Relaxed structures: amorphous SiO2/HfO2 with an oxide layer of 50% Ga and 50% Ge

Each slab has the added oxide between SiO2 below and HfO2 above. Learned potentials melted, quenched and relaxed it. DFT then relaxed only its middle, for up to 12 steps.

A slab (Ga4Ge4Hf24O110Si24), relaxed in r2SCAN:
166
Lattice="10.5 0 0 0 10.5 0 0 0 29" pbc="T T F"
O 2.502 4.258 5.166
O 5.231 5.897 5.388
O 10.445 3.09 5.584
Si 3.899 4.96 5.816
O 7.493 2.953 6.01
O 7.966 6.501 6.045
O 4.702 3.563 6.143
Si 1.437 3.488 6.179
Si 9.06 3.06 6.525
Si 6.396 6.218 6.532
O 0.376 6.528 6.558
O 2.119 2.193 6.843
O 3.147 6.063 6.788
Si 6.14 3.351 6.892
Si 9.309 6.097 6.928
O 9.16 4.525 7.169
O 9.977 9.219 7.291
O 5.918 7.503 7.388
O 1.319 4.409 7.539
O 6.425 4.864 7.469
Si 1.668 5.991 7.478
O 9.197 1.808 7.558
O 5.834 2.175 7.962
O 5.696 10.062 8.126
O 3.481 0.656 8.208
Si 2.323 1.757 8.396
O 9.209 6.753 8.376
Si 9.293 8.445 8.421
Si 6.169 8.598 8.547
Si 5.029 0.92 8.626
O 7.749 8.847 8.739
O 0.892 1.212 8.917
Si 9.854 1.72 9.041
O 1.892 6.64 8.958
O 9.886 3.249 9.694
O 2.851 2.483 9.813
O 10.275 8.407 9.827
O 5.437 8.006 9.874
O 9.025 0.732 10.019
Si 0.807 7.212 10.036
O 5.033 1.145 10.259
O 0.149 5.851 10.613
Si 10.175 4.329 10.83
Si 3.576 1.477 10.898
O 2.832 0.019 11.114
Si 5.401 7.143 11.22
O 6.617 6.037 11.301
O 1.724 7.969 11.325
O 4.017 6.335 11.434
Si 9.318 0.394 11.566
O 8.745 4.523 11.683
Si 1.722 9.612 11.815
O 0.319 10.339 11.754
O 0.752 3.729 11.879
O 8.369 9.699 12.178
O 9.132 1.725 12.412
O 3.695 2.157 12.364
Si 7.715 5.632 12.378
O 5.672 8.178 12.436
Ga 2.706 6.712 12.568
O 8.581 6.884 12.956
Ga 8.577 3.156 13.28
Si 0.889 4.24 13.422
Ge 8.664 8.546 13.445
O 2.025 9.374 13.399
O 7.208 4.484 13.513
O 1.454 5.769 13.45
Si 3.505 2.858 13.793
O 4.461 4.164 13.847
O 5.021 9.983 14.03
O 1.997 3.284 14.124
O 3.611 7.343 14.121
O 9.97 3.977 14.151
Ge 5.314 8.13 14.171
O 7.34 1.692 14.357
O 6.217 6.554 14.403
O 10.143 8.666 14.371
Ge 6.525 0.146 14.511
O 7.362 9.053 14.592
Si 1.023 9.505 14.672
Ge 5.735 4.921 14.777
O 0.692 0.568 14.9
O 3.828 1.8 15.004
O 6.298 3.726 15.974
O 1.814 8.838 15.973
Ga 10.151 1.346 16.111
Hf 3.197 7.073 16.069
O 4.973 8.305 16.076
O 5.892 0.735 16.224
Ga 7.412 2.147 16.229
O 4.593 5.508 16.316
Si 4.328 1.284 16.41
O 8.574 0.383 16.461
O 9.168 2.893 16.495
O 1.758 5.85 16.841
O 3.643 0.048 17.246
O 4.273 2.468 17.54
O 0.539 0.832 17.67
O 7.224 8.123 17.826
Hf 5.38 4.322 17.863
Hf 5.368 9.186 17.921
O 7.221 5.297 17.956
O 3.405 7.976 17.994
O 0.043 8.675 18.02
O 7.107 2.734 18.05
O 0.54 3.817 18.119
Hf 8.855 4.142 18.138
Hf 1.863 9.646 18.079
Hf 8.726 9.753 18.118
Si 1.767 4.92 18.165
O 6.877 10.421 18.418
O 3.362 4.712 18.545
O 9.219 5.966 19.111
Hf 7.219 6.867 19.335
Hf 0.326 1.943 19.437
O 5.387 5.838 19.403
O 2.041 0.614 19.516
O 9.008 0.727 19.467
Hf 3.643 1.928 19.524
O 1.565 5.959 19.45
Hf 6.883 1.506 19.61
Hf 3.615 6.74 19.599
Hf 0.066 7.366 19.554
O 5.028 0.555 19.684
O 5.318 8.27 19.786
O 5.377 3.129 19.93
O 9.029 3.235 19.889
O 1.867 8.473 19.929
O 8.785 8.398 19.975
O 1.923 3.074 20.061
O 0.127 1.996 21.604
O 3.624 1.996 21.604
O 7.126 1.998 21.603
O 0.128 7.246 21.605
O 3.625 7.246 21.607
O 7.129 7.247 21.606
O 0.132 4.523 21.8
O 3.631 4.522 21.8
O 7.131 4.524 21.797
O 0.13 9.772 21.799
O 3.63 9.772 21.8
O 7.13 9.773 21.797
Hf 1.88 3.408 22.09
Hf 5.381 3.409 22.087
Hf 8.881 3.41 22.087
Hf 1.88 8.658 22.091
Hf 5.38 8.66 22.089
Hf 8.88 8.659 22.09
Hf 0.131 0.745 23.188
Hf 3.631 0.745 23.188
Hf 7.131 0.745 23.186
Hf 0.132 5.994 23.19
Hf 3.632 5.992 23.19
Hf 7.132 5.994 23.189
O 1.877 2.038 23.563
O 5.378 2.039 23.559
O 8.878 2.039 23.559
O 1.883 4.846 23.615
O 5.383 4.847 23.613
O 8.882 4.847 23.613
O 1.877 7.287 23.565
O 5.378 7.288 23.561
O 8.88 7.289 23.563
O 1.881 10.096 23.614
O 5.382 10.097 23.613
O 8.88 10.097 23.613

A slab (Ga4Ge4Hf24O110Si24), relaxed in r2SCAN:
166
Lattice="10.5 0 0 0 10.5 0 0 0 29" pbc="T T F"
O 4.016 4.548 5.429
O 1.372 5.433 5.549
O 9.2 5.596 5.501
O 5.059 8.904 5.51
O 6.581 5.103 5.635
O 3.246 7.139 5.609
O 7.426 7.683 5.675
O 7.062 10.428 5.747
O 5.934 2.507 5.793
O 8.515 2.015 5.896
O 2.529 9.743 5.888
Si 2.9 5.617 6.017
O 0.161 3.307 6.069
Si 5.436 4.038 6.101
Si 7.759 6.128 6.084
O 0.315 0.647 6.199
Si 0.003 4.905 6.222
Si 3.629 8.592 6.181
Si 6.535 8.962 6.176
Si 7.073 1.446 6.327
Si 9.963 1.967 6.599
Si 1.467 10.311 6.972
O 2.956 5.472 7.642
O 5.168 4.098 7.716
O 7.894 6.068 7.695
O 0.84 8.974 7.691
O 10.377 5.223 7.821
O 3.792 8.636 7.817
O 6.391 8.9 7.815
O 7.075 1.338 7.945
O 2.117 0.875 8.046
O 9.82 1.981 8.219
O 5.305 6.587 8.175
Si 4.356 5.309 8.44
O 4.625 1.343 8.525
Si 5.158 8.145 8.558
Si 9.157 5.873 8.674
O 9.55 7.41 8.888
Si 10.386 8.724 8.972
O 9.385 9.984 8.99
Si 6.059 1.728 9.145
Si 3.186 1.153 9.239
Si 9.683 0.993 9.457
O 6.447 3.185 9.829
O 2.863 2.561 9.972
O 4.204 5.119 9.993
O 8.826 5.245 10.114
O 5.084 8.567 10.132
O 0.503 0.895 10.409
O 8.497 1.432 10.432
O 0.667 8.525 10.381
O 3.272 10.486 10.377
O 0.533 3.582 10.577
O 5.848 1.096 10.698
Si 1.973 3.204 11.164
Si 4.092 9.327 11.185
Si 6.134 2.608 11.345
Ga 9.998 4.798 11.358
Si 4.192 4.854 11.575
O 2.923 8.255 11.607
Si 1.369 8.557 11.793
O 2.642 4.492 11.869
Si 0.651 1.044 12.017
Si 8.321 1.192 12.026
O 4.993 3.499 12.004
O 1.83 2.068 12.345
O 7.882 10.174 12.315
O 7.314 2.392 12.436
O 4.733 6.098 12.368
O 1.026 10.034 12.504
O 9.765 1.48 12.711
O 4.695 9.739 12.651
O 0.032 5.17 12.96
O 0.815 7.748 13.084
O 6.718 7.833 13.593
Ge 7.56 9.294 13.799
Hf 5.024 6.808 14.181
Ga 0.824 9.291 14.366
Ge 4.469 9.838 14.445
Hf 0.823 6.122 14.482
O 2.677 9.815 14.593
O 6.329 10.352 14.627
O 9.063 9.373 14.694
O 3.019 6.008 14.799
O 6.036 2.769 14.985
O 0.604 0.552 15.156
O 5.923 5.714 15.373
O 9.6 5.787 15.457
O 4.682 8.375 15.48
O 4.359 0.753 15.596
O 0.871 7.949 15.671
Ge 6.139 1.281 15.844
Ga 5.79 4.127 16.123
Hf 2.353 0.498 16.326
O 7.871 1.229 16.315
Hf 9.55 0.072 16.383
O 1.194 4.973 16.35
Ga 2.983 5.351 16.569
Si 10.134 5.254 16.893
O 4.107 3.942 16.991
O 0.911 10.081 17.427
O 9.521 3.957 17.528
O 6.851 4.079 17.587
O 3.174 9.587 17.6
O 5.809 1.634 17.678
O 2.866 6.886 17.654
Hf 1.07 8.014 17.735
Hf 4.617 8.123 17.79
O 9.301 9.072 17.755
O 6.356 9.224 17.764
O 9.826 1.366 17.892
O 2.793 1.762 17.857
O 10.137 6.582 17.883
Hf 8.198 2.578 18.121
O 5.918 6.639 18.209
Ge 4.331 2.486 18.408
Hf 7.862 7.64 18.38
O 7.952 0.876 19.421
Hf 6.492 4.962 19.409
Hf 6.22 10.393 19.444
Hf 9.881 10.44 19.435
Hf 2.633 10.493 19.487
O 4.435 1.007 19.645
O 4.705 3.665 19.641
O 8.009 6.192 19.602
O 1.036 8.816 19.662
O 4.503 8.84 19.702
O 7.798 3.459 19.847
O 1 0.959 19.917
O 7.848 8.874 19.884
O 2.722 4.713 21.474
O 6.224 4.714 21.474
O 9.722 4.713 21.473
O 2.721 9.966 21.486
O 6.224 9.964 21.484
O 9.72 9.965 21.489
O 2.722 2.184 21.673
O 6.22 2.186 21.674
O 9.721 2.186 21.675
O 2.722 7.439 21.678
O 6.221 7.438 21.677
O 9.722 7.438 21.679
Hf 0.972 3.299 21.955
Hf 4.471 3.299 21.957
Hf 7.97 3.3 21.956
Hf 0.972 8.553 21.971
Hf 4.472 8.551 21.968
Hf 7.972 8.552 21.969
Hf 2.721 0.716 23.068
Hf 6.221 0.714 23.067
Hf 9.72 0.718 23.069
Hf 2.721 5.961 23.06
Hf 6.221 5.961 23.06
Hf 9.721 5.96 23.06
O 0.971 4.665 23.43
O 4.473 4.665 23.431
O 7.974 4.666 23.43
O 0.972 9.919 23.445
O 4.476 9.917 23.442
O 7.97 9.919 23.445
O 0.972 1.861 23.485
O 4.47 1.859 23.488
O 7.969 1.861 23.486
O 0.972 7.105 23.489
O 4.47 7.105 23.49
O 7.969 7.106 23.489

A slab (Ga4Ge4Hf24O110Si24), relaxed in r2SCAN:
166
Lattice="10.5 0 0 0 10.5 0 0 0 29" pbc="T T F"
O 4.233 2.712 5.32
O 6.726 3.791 5.25
O 1.91 1.123 5.71
O 9.252 4.657 5.746
Si 5.255 3.833 5.935
O 4.84 5.424 5.914
O 0.233 6.815 6.063
O 0.331 9.541 6.085
Si 3.357 1.663 6.236
Si 7.985 3.82 6.278
O 4.16 0.255 6.464
O 8.543 8.26 6.539
O 8.288 2.269 6.597
Si 10.364 5.351 6.702
Si 10.164 8.204 6.698
Si 1.011 0.326 6.811
O 1.026 4.237 6.845
O 6.202 9.382 6.938
O 4.175 7.852 7.07
Si 4.406 6.244 7.28
Si 4.647 9.438 7.317
O 10.489 1.35 7.517
O 2.946 2.609 7.517
O 5.408 3.419 7.532
Si 7.622 9.087 7.592
O 7.623 4.59 7.668
O 3.037 5.492 7.671
Si 8.918 1.454 7.835
Si 2.288 4.052 7.846
O 8.337 10.475 7.929
O 1.908 10.267 8.035
O 9.9 5.67 8.234
O 10.433 8.205 8.313
Si 6.268 4.406 8.521
O 5.475 5.844 8.488
O 4.267 9.809 8.858
O 7.386 8.302 8.977
O 8.599 2.178 9.232
O 1.517 3.745 9.21
Si 10.288 6.881 9.24
Si 2.854 0.001 9.4
O 6.499 3.626 9.925
O 2.783 1.572 9.968
O 1.171 6.467 10.038
O 9.14 7.075 10.366
Si 7.624 2.56 10.465
Si 1.946 2.884 10.498
Si 7.814 7.986 10.478
O 2.627 9.669 10.786
O 6.531 7.284 11.145
O 7.055 1.231 11.234
O 0.631 2.357 11.301
O 2.526 4.242 11.325
O 8.153 9.33 11.293
Si 1.464 5.546 11.361
O 8.539 3.314 11.542
O 0.061 4.829 11.712
Si 10.063 3.353 12.049
Si 7.762 0.1 12.191
Si 3.337 9.758 12.261
O 3.969 0.77 12.434
Si 5.544 7.324 12.42
O 4.49 8.569 12.382
O 4.865 5.847 12.509
O 1.746 6.557 12.619
O 9.192 0.652 12.756
O 4.955 3.193 12.947
O 9.445 6.472 13.411
O 2.262 9.664 13.447
Si 4.04 1.967 13.535
O 6.924 10.171 13.528
Si 5.176 4.668 13.586
O 10.003 3.076 13.654
O 6.535 7.337 13.741
O 2.572 2.639 13.924
Ge 0.58 6.53 13.962
Ge 9.329 1.573 14.226
O 6.713 4.729 14.183
Ga 8.074 6.159 14.544
O 7.659 1.921 14.837
O 4.109 4.863 14.84
O 1.098 5.08 14.834
Ga 7.055 8.748 14.761
O 4.63 1.444 14.925
Ge 2.492 4.058 14.986
O 0.664 7.936 15.038
Hf 1.492 9.675 15.253
O 10.356 0.786 15.359
Ga 6.195 0.745 15.46
Ga 7.376 3.625 15.673
O 8.315 7.724 15.677
O 8.671 4.95 15.823
O 5.94 9.449 16.002
O 3.014 9.24 16.323
O 2.652 3.723 16.67
O 6.065 3.869 16.9
O 6.157 1.347 17.225
O 8.431 2.799 17.204
O 3.027 6.493 17.211
O 5.612 6.537 17.239
O 0.451 9.788 17.237
Hf 9.52 8.23 17.335
O 8.391 10.043 17.267
O 0.029 6.414 17.404
O 0.401 2.847 17.476
Hf 4.307 4.819 17.5
Hf 4.305 8.144 17.492
Hf 9.711 4.517 17.577
Hf 9.616 1.147 17.708
Ge 4.477 1.204 18.087
O 4.825 9.99 18.147
O 2.692 0.994 18.369
O 4.127 2.895 18.357
Hf 6.881 2.958 18.692
O 8.092 7.991 18.669
Hf 6.89 10.039 18.734
Hf 1.968 3.034 18.788
O 8.132 4.786 18.773
Hf 1.657 6.458 18.783
Hf 6.809 6.432 18.897
Hf 1.644 9.813 18.917
O 2.864 8.219 18.984
O 8.114 1.224 19.112
O 2.892 4.84 19.078
O 0.349 1.016 19.322
O 0.431 4.668 19.281
O 5.607 4.748 19.298
O 5.607 8.092 19.303
O 0.295 8.21 19.265
O 5.653 1.272 19.472
O 1.535 2.941 20.971
O 6.785 2.943 20.97
O 1.533 6.431 20.972
O 6.784 6.434 20.972
O 1.531 9.932 20.968
O 6.781 9.937 20.967
O 4.257 2.934 21.171
O 9.506 2.935 21.165
O 4.255 6.431 21.171
O 9.505 6.434 21.168
O 4.253 9.93 21.165
O 9.504 9.935 21.159
Hf 0.119 1.185 21.45
Hf 5.366 1.181 21.452
Hf 0.121 4.684 21.455
Hf 5.372 4.684 21.458
Hf 0.118 8.184 21.451
Hf 5.367 8.181 21.454
Hf 2.783 2.931 22.558
Hf 8.033 2.933 22.554
Hf 2.781 6.429 22.559
Hf 8.033 6.434 22.557
Hf 2.78 9.928 22.555
Hf 8.032 9.934 22.55
O 1.485 1.185 22.924
O 6.736 1.187 22.924
O 1.488 4.684 22.933
O 6.739 4.687 22.934
O 1.484 8.181 22.927
O 6.737 8.188 22.925
O 3.925 1.176 22.977
O 9.177 1.181 22.975
O 3.931 4.679 22.984
O 9.181 4.682 22.978
O 3.926 8.181 22.982
O 9.177 8.187 22.976

A slab (Ga4Ge4Hf24O110Si24), relaxed in r2SCAN:
166
Lattice="10.5 0 0 0 10.5 0 0 0 29" pbc="T T F"
O 2.177 1.953 5.028
O 4.917 3.121 5.29
O 10.025 1.533 5.446
O 7.594 2.522 5.542
O 1.139 9.95 5.548
O 7.888 10.375 5.675
Si 1.027 1.058 5.806
Si 3.613 2.255 5.801
O 4.228 0.771 5.974
Si 8.544 1.323 6.09
Si 6.32 3.353 6.127
O 6.665 4.953 6.134
O 7.317 7.693 6.072
O 0.892 7.412 6.286
O 9.104 5.886 6.407
O 3.289 8.769 6.426
O 0.946 4.78 6.628
Si 1.653 8.799 6.595
Si 7.544 6.204 6.714
Si 7.343 9.203 6.675
Si 0.102 6.146 6.936
Si 4.272 9.977 6.944
O 3.107 3.1 7.101
O 5.803 9.532 7.066
O 1.308 1.248 7.411
O 6.145 2.661 7.605
Si 2.081 4.221 7.636
O 8.712 1.345 7.735
O 3.034 5.487 7.991
O 8.376 9.32 7.955
O 1.35 9.315 8.136
O 3.615 0.023 8.329
O 7.179 6.339 8.293
Si 2.012 0.276 8.523
O 10.498 6.438 8.516
Si 8.544 0.18 8.859
Si 5.701 3.122 9.093
O 4.923 4.503 9.158
O 2.064 3.833 9.258
Si 3.377 4.903 9.494
O 4.637 2.082 9.716
Si 7.208 6.932 9.806
O 9.781 0.061 9.903
O 7.239 0.223 9.882
O 1.836 1.015 9.905
O 6.357 8.303 9.882
Si 9.98 6.133 9.996
O 6.991 3.192 10.066
O 8.769 7.182 10.246
O 9.503 4.619 10.377
Si 6.275 9.669 10.718
O 4.757 10.251 10.819
O 3.418 5.517 10.947
O 6.618 5.927 10.876
O 0.718 6.348 10.992
Si 4.618 1.329 11.126
Si 1.725 1.777 11.315
O 0.767 8.893 11.332
Si 10.287 10.179 11.404
O 0.937 3.174 11.461
Si 7.18 2.816 11.631
Si 9.914 3.664 11.632
O 8.792 2.473 11.731
O 3.244 1.732 11.925
O 5.975 1.738 11.95
O 0.704 0.821 12.102
Si 0.946 7.493 12.092
O 6.581 9.388 12.3
Ga 6.22 5.524 12.529
O 9.155 9.99 12.526
O 6.972 3.931 12.781
Ga 3.358 5.783 12.754
O 2.279 7.242 12.912
O 9.891 4.447 13.081
O 10.189 7.354 13.178
O 4.967 6.19 13.525
O 2.886 4.199 13.61
Si 6.203 9.918 13.787
Ge 9.702 5.882 13.963
O 4.613 10.105 14.08
O 7.181 0.682 14.201
O 0.959 10.281 14.444
Hf 9.527 10.444 14.395
O 8.1 6.168 14.632
O 6.801 8.811 14.848
O 5.023 2.422 14.906
Ge 3.564 3.336 14.909
Hf 2.835 10.205 14.989
O 9.441 1.703 15.212
O 2.405 1.937 15.329
Ga 6.703 2.02 15.397
O 0.263 5.992 15.433
O 2.317 8.325 15.444
O 9.635 8.6 15.579
Ge 0.732 7.762 15.768
Hf 7.759 7.582 15.944
O 7.53 3.511 16.214
O 3.484 4.206 16.424
O 7.375 1.03 16.945
O 0.568 3.314 16.918
O 2.968 0.155 16.98
Ge 1.703 1.886 16.981
Hf 9.108 2.305 17.056
O 6.293 6.807 17.246
O 0.384 0.774 17.398
O 0.966 7.289 17.44
O 8.87 6.596 17.486
Hf 0.148 5.231 17.589
Hf 7.2 4.926 17.709
O 5.563 9.433 18.114
O 9.02 4.111 18.172
O 8.886 9.427 18.238
Hf 3.668 4.153 18.342
O 5.639 4.046 18.417
O 2.605 2.263 18.495
O 1.94 5.212 18.526
Hf 3.955 0.024 18.687
Hf 7.192 0.077 18.725
O 5.454 1.355 19.027
O 8.959 1.459 18.99
Ga 10.363 10.399 18.957
Hf 1.954 7.272 19.233
Hf 5.578 7.537 19.151
O 3.525 8.559 19.242
Hf 8.996 7.628 19.321
O 3.997 5.997 19.472
O 7.255 6.016 19.532
O 10.487 6.075 19.547
O 0.408 8.679 19.593
O 7.187 8.579 19.78
O 0.287 3.376 20.448
O 3.763 3.401 20.416
O 7.302 3.38 20.488
O 0.388 0.82 20.588
O 3.498 0.759 20.601
O 7.259 0.85 20.692
Hf 5.599 2.408 20.816
Hf 1.995 2.393 20.886
Hf 9.031 2.42 20.867
O 1.994 6.856 21.268
O 5.496 6.855 21.262
O 9.008 6.852 21.267
Hf 0.266 5.319 21.466
Hf 3.766 5.322 21.465
Hf 7.271 5.32 21.464
O 1.999 9.427 21.944
O 5.505 9.428 21.933
O 8.999 9.423 21.947
O 2.015 4.333 21.963
O 5.516 4.336 21.962
O 9.015 4.329 21.972
Hf 0.245 0.025 22.492
Hf 3.746 0.028 22.482
Hf 7.247 0.027 22.493
O 2.005 1.363 22.647
O 5.503 1.363 22.649
O 9.006 1.359 22.665
Hf 2.002 7.759 23.073
Hf 5.503 7.764 23.068
Hf 9.005 7.755 23.075
O 0.256 6.504 23.212
O 3.755 6.508 23.205
O 7.256 6.51 23.203
O 0.251 8.945 23.793
O 3.758 8.95 23.785
O 7.245 8.948 23.793

A slab (Ga4Ge4Hf24O110Si24), relaxed in r2SCAN:
166
Lattice="10.5 0 0 0 10.5 0 0 0 29" pbc="T T F"
O 7.251 0.693 5.25
O 4.544 0.043 5.334
O 0.292 7.362 5.281
O 1.915 9.595 5.405
O 9.718 9.804 5.366
O 3.735 7.748 5.475
O 5.562 2.706 5.724
O 0.119 4.393 5.698
Si 5.759 1.071 5.887
Si 0.486 8.895 5.85
Si 3.477 9.357 5.856
Si 8.717 0.44 5.982
O 9.642 1.796 5.98
O 4.323 5.068 5.98
Si 0.344 5.976 6.177
Si 3.5 6.407 6.437
Si 5.507 4.121 6.596
Si 10.071 3.192 6.693
O 6.832 5.11 6.727
O 1.92 6.02 6.655
O 9.479 6.137 7.107
O 5.866 0.78 7.483
O 8.721 3.647 7.457
O 0.529 8.757 7.484
O 3.595 9.379 7.484
O 8.28 10.356 7.453
Si 8.234 5.179 7.594
O 0.654 3.058 7.909
O 4.152 6.838 7.864
O 6.113 8.684 7.87
O 5.189 3.599 8.104
Si 6.819 10.139 8.136
Si 4.563 8.34 8.288
O 0.574 0.648 8.48
Si 0.458 9.596 8.857
O 7.858 5.579 9.105
Si 0.459 2.114 9.217
O 6.91 2.542 9.631
Si 5.454 3.254 9.624
O 9.707 9.033 9.701
O 7.105 10.265 9.704
O 1.766 9.363 9.802
O 4.661 8.272 9.933
O 9.542 2.281 10.023
O 4.298 2.327 10.244
O 1.641 2.449 10.254
O 5.626 4.669 10.418
Si 7.101 5.355 10.524
Si 8.104 2.597 10.728
O 6.803 6.883 11.051
Si 2.967 2.187 11.168
O 8.008 4.163 11.297
Si 5.564 7.957 11.275
Si 9.801 8.686 11.282
Si 7.292 10.273 11.3
Si 1.966 9.772 11.353
O 10.257 7.183 11.547
O 2.827 0.599 11.577
O 7.68 1.313 11.709
O 5.999 9.447 11.834
O 8.459 9.301 11.924
O 0.353 9.909 11.887
O 2.486 8.432 12.015
O 3.135 3.167 12.414
O 4.731 7.301 12.492
Ga 0.559 6.322 12.98
Si 3.303 7.637 13.147
O 9.813 2.088 13.347
O 0.649 4.501 13.27
O 2.513 6.211 13.352
Ga 10.371 0.385 13.598
Ga 2.476 4.211 13.729
O 1.549 0.044 14.07
O 0.223 7.677 14.118
O 7.979 6.921 14.439
O 3.347 8.635 14.41
Ge 10.39 3.202 14.578
O 9.127 10.133 14.826
O 1.612 2.757 14.901
Si 2.469 9.804 15.14
O 5.489 6.343 15.336
Hf 9.308 8.153 15.259
O 3.42 4.292 15.445
O 9.842 4.607 15.45
O 3.415 0.631 15.69
Si 7.024 6.68 15.71
O 6.561 0.914 15.812
Ga 8.361 0.879 16.03
O 9.816 2.047 16.046
Ge 4.172 5.67 16.288
O 1.559 9.204 16.328
O 4.749 9.156 16.506
Ge 5.087 0.435 16.59
Hf 2.613 2.494 16.611
O 7.354 8.071 16.598
O 3.009 6.817 16.831
O 7.684 5.68 16.853
O 10.108 7.211 16.858
Hf 9.859 5.191 17.312
O 4.498 2.012 17.427
O 1.137 3.625 17.575
O 4.905 4.915 17.653
Hf 1.443 7.769 17.733
O 8.793 0.613 17.856
O 1.606 1.172 18.002
O 8.748 3.508 18.044
Hf 10.252 2.133 18.202
Ge 4.604 8.826 18.215
Hf 7.423 7.087 18.485
O 5.371 10.453 18.477
O 0.988 5.91 18.577
O 5.379 7.376 18.751
O 2.973 8.905 18.847
O 8.957 5.877 19.114
O 0.457 8.909 19.096
Hf 4.987 1.838 19.457
O 3.521 3.49 19.523
O 7.956 8.619 19.463
Hf 4.899 5.166 19.588
Hf 1.659 10.362 19.611
O 6.245 3.486 19.661
Hf 1.729 4.467 19.698
Hf 8.428 10.416 19.694
O 10.382 3.55 19.928
Hf 8.192 4.199 19.851
O 10.276 0.887 20.065
O 3.338 0.934 20.23
O 6.875 1.049 20.207
O 6.78 5.893 20.165
O 3.161 5.983 20.208
O 1.529 4.91 21.825
O 5.029 4.908 21.823
O 8.526 4.911 21.826
O 1.53 10.161 21.822
O 5.027 10.157 21.824
O 8.526 10.16 21.821
O 1.529 2.187 22.018
O 5.028 2.184 22.018
O 8.527 2.187 22.017
O 1.527 7.436 22.016
O 5.028 7.433 22.018
O 8.527 7.435 22.017
Hf 3.277 1.07 22.309
Hf 6.777 1.07 22.308
Hf 10.278 1.073 22.305
Hf 3.276 6.319 22.306
Hf 6.777 6.319 22.309
Hf 10.277 6.321 22.309
Hf 1.529 3.656 23.409
Hf 5.029 3.655 23.407
Hf 8.528 3.655 23.408
Hf 1.529 8.906 23.405
Hf 5.028 8.903 23.407
Hf 8.528 8.906 23.404
O 3.278 2.506 23.835
O 6.778 2.506 23.834
O 10.278 2.507 23.833
O 3.278 4.947 23.779
O 6.775 4.946 23.781
O 10.277 4.949 23.781
O 3.277 7.755 23.831
O 6.778 7.756 23.834
O 10.278 7.758 23.832
O 3.277 10.196 23.781
O 6.778 10.197 23.78
O 10.277 10.199 23.774
